Relaxed surfaces of MnO2 (P42/mnm)

Miller indices refer to the conventional cell with roughly a = 4.4 Å, c = 2.9 Å. A slab's termination, or an adsorbate's site, needn't be the most stable one. Unless it was free, the lattice is the bulk crystal's, which may come from another functional.

A (110) slab (32 Mn and 64 O atoms), relaxed in r2SCAN:
96
Lattice="6.8293 0 0 -2.0392 10.3861 0 0 0 26.0037" pbc="T T F"
O 1.185 2.607 7.127
O 3.58 7.8 7.127
O 6.817 0.012 7.166
O 2.383 5.205 7.166
O 2.342 0.505 8.207
Mn 0.593 1.321 8.246
O 5.672 2.118 8.22
O 3.535 3.088 8.2
O 0.032 4.703 8.215
O 4.737 5.699 8.207
Mn 2.988 6.514 8.246
O 1.237 7.311 8.22
O -0.899 8.281 8.2
O 2.427 9.896 8.215
Mn 1.789 3.899 8.251
Mn 4.184 9.092 8.251
Mn 4.004 1.302 8.456
Mn 5.199 3.906 8.456
Mn -0.43 6.495 8.456
Mn 0.765 9.099 8.456
O 1.2 2.6 9.553
O 2.382 5.19 9.551
O 3.595 7.794 9.553
O 4.777 10.383 9.551
O 3.998 1.319 10.236
O 5.185 3.906 10.232
O -0.436 6.512 10.236
O 0.751 9.099 10.232
Mn 6.812 0.012 11.371
O 1.686 0.792 11.449
O 6.313 1.824 11.434
Mn 1.186 2.602 11.37
O 0.673 4.409 11.428
Mn 2.378 5.205 11.371
O 4.081 5.985 11.449
O 1.878 7.017 11.434
Mn 3.581 7.795 11.37
O 3.068 9.602 11.428
Mn 3.402 0 11.49
Mn 4.592 2.605 11.491
O 2.887 3.398 11.453
Mn 5.797 5.193 11.49
Mn 0.158 7.798 11.491
O -1.548 8.591 11.453
O 4 1.302 12.654
O 5.204 3.9 12.664
O -0.434 6.495 12.654
O 0.77 9.093 12.664
O 6.798 0.014 13.339
O 1.173 2.612 13.35
O 2.363 5.207 13.339
O 3.568 7.805 13.35
Mn 0.581 1.31 14.512
Mn 1.77 3.915 14.513
Mn 2.976 6.503 14.512
Mn 4.165 9.108 14.513
O 2.286 0.517 14.551
Mn 3.987 1.313 14.634
O 5.689 2.09 14.57
O 3.487 3.123 14.555
Mn 5.189 3.902 14.632
O 0.066 4.699 14.576
O 4.681 5.71 14.551
Mn -0.447 6.506 14.634
O 1.255 7.283 14.57
O -0.947 8.316 14.555
Mn 0.755 9.095 14.632
O 2.461 9.892 14.576
O 6.817 0.009 15.772
O 1.174 2.595 15.767
O 2.383 5.202 15.772
O 3.569 7.788 15.767
O 3.972 1.314 16.451
O 5.186 3.917 16.452
O -0.462 6.507 16.451
O 0.751 9.11 16.452
Mn 6.803 0.009 17.548
Mn 1.169 2.613 17.548
Mn 2.369 5.202 17.548
Mn 3.564 7.806 17.548
Mn 3.384 0.016 17.753
O 1.637 0.827 17.804
O 6.33 1.796 17.784
Mn 4.579 2.593 17.757
O 2.83 3.409 17.796
O 0.707 4.405 17.789
Mn 5.779 5.209 17.753
O 4.032 6.02 17.804
O 1.896 6.989 17.784
Mn 0.145 7.786 17.757
O -1.604 8.602 17.796
O 3.102 9.598 17.789
O 5.184 3.903 18.838
O 0.75 9.096 18.838
O 3.987 1.307 18.876
O -0.447 6.5 18.876

A (210) slab (48 Mn and 96 O atoms), relaxed in r2SCAN with the first 64 atoms held:
144
Lattice="11.3434 0 0 5.5788 9.8785 0 0 0 26.5968" pbc="T T F"
O 3.127 0.165 11.07
O 1.686 2.646 11.065
O 11.588 5.105 11.07
O 10.147 7.585 11.065
O 7.716 1.186 11.279
O 6.277 3.667 11.277
O 4.834 6.125 11.279
O 14.738 8.606 11.277
Mn 3.397 1.985 11.434
Mn 13.304 4.452 11.449
Mn 11.859 6.925 11.434
Mn 10.422 9.391 11.449
O 0.524 0.312 11.604
O 10.425 2.77 11.606
O 8.985 5.252 11.604
O 7.543 7.71 11.606
O 5.114 1.333 11.813
O 3.673 3.792 11.818
O 13.575 6.272 11.813
O 12.134 8.731 11.818
Mn 6.657 2.227 12.417
Mn 5.223 4.706 12.429
Mn 15.118 7.166 12.417
Mn 13.684 9.646 12.429
O 9.649 0.661 13.033
O 8.207 3.142 13.028
O 6.766 5.601 13.033
O 5.325 8.081 13.028
O 2.895 1.682 13.242
O 12.798 4.163 13.24
O 11.356 6.621 13.242
O 9.916 9.102 13.24
Mn 0.022 0.009 13.412
Mn 9.919 2.481 13.397
Mn 8.483 4.948 13.412
Mn 7.037 7.421 13.397
O 7.046 0.808 13.567
O 5.604 3.266 13.569
O 4.164 5.747 13.567
O 14.065 8.206 13.569
O 11.636 1.829 13.776
O 10.194 4.288 13.78
O 8.753 6.768 13.776
O 7.312 9.227 13.78
Mn 3.284 0.263 14.391
Mn 1.835 2.723 14.38
Mn 11.745 5.202 14.391
Mn 10.297 7.662 14.38
O 4.827 1.157 14.995
O 3.386 3.638 14.991
O 13.288 6.097 14.995
O 11.847 8.577 14.991
O 9.416 2.178 15.204
O 7.976 4.659 15.203
O 6.534 7.117 15.204
O 16.438 9.598 15.203
Mn 6.543 0.505 15.375
Mn 5.097 2.977 15.359
Mn 3.661 5.444 15.375
Mn 13.558 7.917 15.359
O 2.224 1.304 15.53
O 12.125 3.762 15.531
O 10.685 6.243 15.53
O 9.243 8.702 15.531
O 11.444 1.716 7.058
O 9.996 4.175 7.051
O 8.561 6.655 7.058
O 7.114 9.114 7.051
O 6.032 0.207 7.415
O 4.622 2.696 7.408
O 3.149 5.146 7.415
O 13.083 7.635 7.408
Mn 1.663 0.966 7.598
Mn 11.561 3.435 7.593
Mn 10.124 5.905 7.598
Mn 8.679 8.374 7.593
O 3.456 0.367 7.776
O 2.026 2.821 7.76
O 11.917 5.306 7.776
O 10.487 7.761 7.76
Mn 4.957 1.233 8.433
Mn 3.523 3.703 8.433
Mn 13.418 6.172 8.433
Mn 11.984 8.642 8.433
O 6.6 2.204 9
O 5.16 4.667 8.998
O 15.061 7.143 9
O 13.621 9.607 8.998
O 1.215 0.697 9.326
O 11.125 3.183 9.319
O 9.677 5.636 9.326
O 8.242 8.122 9.319
Mn 8.201 1.484 9.576
Mn 6.766 3.951 9.583
Mn 5.319 6.424 9.576
Mn 15.227 8.891 9.583
O 3.902 2.274 9.671
O 13.824 4.763 9.664
O 12.363 7.213 9.671
O 10.941 9.702 9.664
O 9.969 0.861 9.754
O 8.531 3.317 9.762
O 7.086 5.8 9.754
O 5.649 8.256 9.762
Mn 11.495 1.744 10.477
Mn 10.062 4.219 10.485
Mn 8.612 6.684 10.477
Mn 7.18 9.158 10.485
O 6.809 2.319 15.709
O 5.365 4.783 15.709
O 15.27 7.259 15.709
O 13.826 9.722 15.709
Mn 9.759 0.73 16.402
Mn 8.304 3.204 16.397
Mn 6.877 5.67 16.402
Mn 5.421 8.144 16.397
O 6.036 0.218 17.138
O 4.617 2.689 17.143
O 9.848 4.147 17.125
O 3.154 5.158 17.138
O 13.078 7.628 17.143
O 6.966 9.087 17.125
Mn 1.713 1.005 17.231
O 11.328 1.599 17.152
Mn 10.174 5.944 17.231
O 8.446 6.538 17.152
O 8.738 1.793 17.445
Mn 11.586 3.46 17.356
O 5.855 6.732 17.445
Mn 8.704 8.399 17.356
O 7.249 4.234 17.457
O 15.71 9.173 17.457
O 3.331 0.321 17.94
O 1.923 2.749 17.939
O 11.792 5.26 17.94
O 10.384 7.689 17.939
Mn 4.887 1.208 18.308
Mn 3.444 3.674 18.312
Mn 13.348 6.148 18.308
Mn 11.905 8.613 18.312
O 4.158 2.43 19.408
O 14.03 4.882 19.416
O 12.619 7.369 19.408
O 11.148 9.821 19.416

A (100) slab (24 Mn and 48 O atoms), relaxed in r2SCAN:
72
Lattice="5.2303 0 0 1.0241 9.5759 0 0 0 26.9586" pbc="T T F"
O 1.386 0.8 7.103
O 2.947 3.196 7.119
O 4.513 5.588 7.103
O 6.074 7.984 7.119
Mn 1.646 2.336 8.025
Mn 3.206 4.735 8.024
Mn 4.773 7.124 8.025
Mn 1.103 9.523 8.024
O 5.203 1.724 8.741
O 1.533 4.125 8.73
O 3.1 6.512 8.741
O 4.661 8.913 8.73
O 2.642 1.689 9.365
O 4.21 4.091 9.371
O 5.769 6.477 9.365
O 2.107 8.879 9.371
Mn 4.218 2.369 10.156
Mn 0.55 4.761 10.169
Mn 2.115 7.156 10.156
Mn 3.677 9.549 10.169
O 4.175 0.69 10.975
O 0.497 3.087 10.981
O 2.072 5.478 10.975
O 3.624 7.875 10.981
O 1.552 0.697 11.562
O 3.106 3.086 11.562
O 4.679 5.485 11.562
O 1.003 7.874 11.562
Mn 1.595 2.374 12.389
Mn 3.155 4.766 12.376
Mn 4.722 7.162 12.389
Mn 1.052 9.554 12.376
O 5.28 1.669 13.198
O 1.627 4.067 13.201
O 3.177 6.457 13.198
O 4.755 8.855 13.201
O 2.665 1.669 13.761
O 4.243 4.067 13.757
O 5.792 6.457 13.761
O 2.139 8.855 13.757
Mn 4.21 2.374 14.57
Mn 0.539 4.766 14.582
Mn 2.107 7.162 14.57
Mn 3.667 9.554 14.582
O 4.167 0.697 15.397
O 0.49 3.086 15.396
O 2.064 5.485 15.397
O 3.618 7.874 15.396
O 1.56 0.69 15.984
O 3.112 3.087 15.978
O 4.687 5.478 15.984
O 1.009 7.875 15.978
Mn 1.603 2.369 16.803
Mn 3.165 4.761 16.79
Mn 4.73 7.156 16.803
Mn 1.062 9.549 16.79
O 5.257 1.689 17.593
O 1.595 4.091 17.588
O 3.154 6.477 17.593
O 4.722 8.879 17.588
O 2.588 1.724 18.218
O 4.149 4.125 18.229
O 5.715 6.512 18.218
O 2.045 8.913 18.229
Mn 4.261 2.336 18.934
Mn 0.591 4.735 18.935
Mn 2.158 7.124 18.934
Mn 3.718 9.523 18.935
O 5.562 3.196 19.839
O 3.459 7.984 19.839
O 4.001 0.8 19.855
O 1.898 5.588 19.855

A (310) slab (64 Mn and 128 O atoms), relaxed in r2SCAN with the first 80 atoms held:
192
Lattice="11.4375 0 0 2.857 13.8515 0 0 0 26.9994" pbc="T T F"
O 1.433 1.696 11.308
O 4.283 1.702 11.305
O 7.152 1.696 11.308
O 10.002 1.702 11.305
O 2.852 13.32 11.529
O 5.72 13.313 11.53
O 8.57 13.32 11.529
O 11.439 13.313 11.53
Mn 2.862 2.784 11.847
Mn 5.716 2.784 11.832
Mn 8.58 2.784 11.847
Mn 11.435 2.784 11.832
Mn 4.29 9.705 11.833
Mn 7.145 9.714 11.846
Mn 10.009 9.705 11.833
Mn 12.864 9.714 11.846
O 2.865 6.1 12.15
O 5.715 6.107 12.149
O 8.583 6.1 12.15
O 11.434 6.107 12.149
O 1.426 3.872 12.371
O 4.295 3.866 12.374
O 7.145 3.872 12.371
O 10.014 3.866 12.374
O 4.282 11.401 12.693
O 7.15 11.394 12.697
O 10 11.401 12.693
O 12.869 11.394 12.697
O 2.862 9.16 12.918
O 5.712 9.167 12.918
O 8.58 9.16 12.918
O 11.431 9.167 12.918
Mn 1.432 5.552 13.221
Mn 4.286 5.561 13.234
Mn 7.15 5.552 13.221
Mn 10.005 5.561 13.234
Mn 2.86 12.483 13.236
Mn 5.715 12.482 13.22
Mn 8.579 12.483 13.236
Mn 11.433 12.482 13.22
O 5.725 1.947 13.538
O 11.444 1.947 13.538
O 2.856 1.954 13.537
O 8.575 1.954 13.537
O 4.293 13.565 13.763
O 7.143 13.571 13.759
O 10.012 13.565 13.763
O 12.862 13.571 13.759
O 4.292 7.241 14.085
O 7.142 7.247 14.081
O 10.011 7.241 14.085
O 12.861 7.247 14.081
O 2.853 5.014 14.306
O 5.722 5.007 14.306
O 8.572 5.014 14.306
O 11.441 5.007 14.306
Mn 1.428 1.408 14.622
Mn 4.292 1.399 14.61
Mn 7.146 1.408 14.622
Mn 10.011 1.399 14.61
Mn 2.856 8.329 14.608
Mn 5.72 8.33 14.624
Mn 8.575 8.329 14.608
Mn 11.439 8.33 14.624
O 5.723 11.645 14.926
O 11.442 11.645 14.926
O 2.855 11.652 14.926
O 8.573 11.652 14.926
O 4.285 9.418 15.147
O 10.003 9.418 15.147
O 7.153 9.411 15.151
O 12.872 9.411 15.151
O 1.433 3.088 15.473
O 4.283 3.094 15.469
O 7.152 3.088 15.473
O 10.002 3.094 15.469
O 2.863 0.854 15.695
O 5.713 0.861 15.694
O 8.582 0.854 15.695
O 11.432 0.861 15.694
O 1.434 0.44 7.06
O 4.288 0.443 7.071
O 7.153 0.44 7.06
O 10.006 0.443 7.071
Mn 2.863 1.322 7.74
Mn 5.722 1.326 7.747
Mn 8.581 1.322 7.74
Mn 11.44 1.326 7.747
O 2.862 4.712 8.04
O 8.581 4.712 8.04
O 5.72 4.753 8.044
O 11.439 4.753 8.044
O 1.425 2.541 8.09
O 4.303 2.546 8.07
O 7.144 2.541 8.09
O 10.022 2.546 8.07
O 4.286 10.177 8.446
O 7.146 10.166 8.437
O 10.004 10.177 8.446
O 12.865 10.166 8.437
Mn 1.435 4.156 8.99
Mn 4.295 4.163 8.993
Mn 7.153 4.156 8.99
Mn 10.014 4.163 8.993
Mn 2.855 11.044 9.128
Mn 5.717 11.048 9.123
Mn 8.573 11.044 9.128
Mn 11.435 11.048 9.123
O 2.86 0.605 9.379
O 5.729 0.598 9.386
O 8.579 0.605 9.379
O 11.448 0.598 9.386
O 4.294 12.256 9.506
O 7.144 12.255 9.516
O 10.013 12.256 9.506
O 12.862 12.255 9.516
O 1.423 5.965 9.824
O 4.289 5.964 9.82
O 7.142 5.965 9.824
O 10.007 5.964 9.82
O 2.856 3.635 10.156
O 5.722 3.607 10.162
O 8.575 3.635 10.156
O 11.441 3.607 10.162
Mn 1.43 0.008 10.464
Mn 4.289 0.001 10.454
Mn 7.148 0.008 10.464
Mn 10.008 0.001 10.454
Mn 2.851 6.892 10.536
Mn 5.716 6.893 10.545
Mn 8.57 6.892 10.536
Mn 11.435 6.893 10.545
O 2.857 10.276 10.751
O 5.728 10.269 10.753
O 8.576 10.276 10.751
O 11.447 10.269 10.753
O 4.283 8.072 10.876
O 7.153 8.067 10.886
O 10.002 8.072 10.876
O 12.872 8.067 10.886
Mn 2.859 4.137 16.044
Mn 5.717 4.141 16.029
Mn 8.577 4.137 16.044
Mn 11.436 4.141 16.029
Mn 4.276 11.045 16.05
Mn 9.994 11.045 16.05
Mn 7.147 11.054 16.056
Mn 12.866 11.054 16.056
O 2.864 7.579 16.318
O 5.713 7.57 16.312
O 8.583 7.579 16.318
O 11.432 7.57 16.312
O 4.297 5.25 16.548
O 10.015 5.25 16.548
O 1.428 5.254 16.552
O 7.147 5.254 16.552
O 5.714 10.575 17.046
O 11.433 10.575 17.046
O 4.236 12.729 17.021
O 7.192 12.717 17.05
O 9.954 12.729 17.021
O 12.91 12.717 17.05
O 2.857 10.515 17.051
O 8.575 10.515 17.051
Mn 5.714 0.032 17.296
Mn 11.433 0.032 17.296
Mn 1.423 6.858 17.361
Mn 4.286 6.862 17.358
Mn 7.142 6.858 17.361
Mn 10.005 6.862 17.358
Mn 5.71 13.825 17.438
Mn 11.428 13.825 17.438
O 2.855 3.337 17.697
O 5.724 3.349 17.7
O 8.574 3.337 17.697
O 11.442 3.349 17.7
O 1.4 0.968 18.165
O 4.316 0.976 18.165
O 7.118 0.968 18.165
O 10.035 0.976 18.165
O 2.855 6.592 18.429
O 5.714 6.585 18.442
O 8.573 6.592 18.429
O 11.433 6.585 18.442
Mn 1.42 2.676 18.795
Mn 4.282 2.671 18.798
Mn 7.138 2.676 18.795
Mn 10 2.671 18.798
O 2.857 2.474 19.882
O 5.716 2.516 19.879
O 8.576 2.474 19.882
O 11.435 2.516 19.879
